Relaxed crystal structures

CuCo2O4 (I41/amd), relaxed in r2SCANh:
{"group": "I4_1/amd", "origin": 2, "cell": {"a": 5.84, "c": 7.458}, "sites": [["Cu", "4a", 0, 0.75, 0.125], ["Co", "8d", 0, 0, 0.5], ["O", "16h", 0, 0.4592, 0.2478]]}

CuRu2O6 (P42/mnm), relaxed in r2SCAN:
{"group": "P4_2/mnm", "cell": {"a": 4.503, "c": 9.115}, "sites": [["Cu", "2a", 0, 0, 0], ["Ru", "4e", 0, 0, 0.3323], ["O", "4f", 0.3076, 0.3076, 0], ["O", "8j", 0.2974, 0.2974, 0.326]]}

CuRh2O6 (Pnnm), no spin, relaxed in r2SCAN:
{"group": "Pnnm", "cell": {"a": 4.345, "b": 4.523, "c": 9.171}, "sites": [["Cu", "2a", 0, 0, 0], ["Rh", "4e", 0, 0, 0.3327], ["O", "4g", 0.2801, 0.3272, 0], ["O", "8h", 0.2233, 0.8282, 0.1683]]}

Cu3Ru7O20 (Cmmm), relaxed in r2SCAN:
{"group": "Cmmm", "cell": {"a": 6.352, "b": 6.385, "c": 15.239}, "sites": [["Cu", "2a", 0, 0, 0], ["Cu", "4l", 0, 0.5, 0.2999], ["Ru", "4k", 0, 0, 0.1983], ["Ru", "4k", 0, 0, 0.3988], ["Ru", "4l", 0, 0.5, 0.1006], ["Ru", "2c", 0.5, 0, 0.5], ["O", "4g", 0.3076, 0, 0], ["O", "8o", 0.2982, 0, 0.1956], ["O", "8o", 0.2974, 0, 0.4048], ["O", "8n", 0, 0.2031, 0.1041], ["O", "8n", 0, 0.1911, 0.2991], ["O", "4j", 0, 0.1982, 0.5]]}

Cu3Ru4O12 (Im-3), no spin, relaxed in r2SCAN:
{"group": "Im-3", "cell": {"a": 7.305}, "sites": [["Cu", "6b", 0, 0.5, 0.5], ["Ru", "8c", 0.25, 0.25, 0.25], ["O", "24g", 0, 0.1768, 0.3149]]}

Cu3Tc4O12 (Im-3), no spin, relaxed in r2SCAN:
{"group": "Im-3", "cell": {"a": 7.345}, "sites": [["Cu", "6b", 0, 0.5, 0.5], ["Tc", "8c", 0.25, 0.25, 0.25], ["O", "24g", 0, 0.1825, 0.31]]}

Cu3Ru4O12 (Cmmm), relaxed in r2SCAN:
{"group": "Cmmm", "cell": {"a": 7.016, "b": 9.77, "c": 6.126}, "sites": [["Cu", "2a", 0, 0, 0], ["Cu", "2d", 0, 0, 0.5], ["Cu", "2b", 0.5, 0, 0], ["Ru", "8m", 0.25, 0.25, 0.2498], ["O", "8p", 0.1899, 0.1283, 0], ["O", "8q", 0.1846, 0.1329, 0.5], ["O", "8n", 0, 0.3377, 0.2255]]}

Cu3Ru4O12 (P-1), relaxed in r2SCAN:
{"group": "P-1", "cell": {"a": 4.963, "b": 5.115, "c": 9.459, "alpha": 94.52, "beta": 101.02, "gamma": 118.97}, "sites": [["Cu", "1a", 0, 0, 0], ["Cu", "2i", 0.2786, 0.1739, 0.4464], ["Ru", "2i", 0.1976, 0.5888, 0.7594], ["Ru", "2i", 0.4685, 0.7374, 0.2316], ["O", "2i", 0.0645, 0.6781, 0.1278], ["O", "2i", 0.1461, 0.2309, 0.6258], ["O", "2i", 0.2258, 0.4962, 0.3599], ["O", "2i", 0.2645, 0.9643, 0.8692], ["O", "2i", 0.4104, 0.3658, 0.1216], ["O", "2i", 0.4406, 0.8782, 0.6446]]}
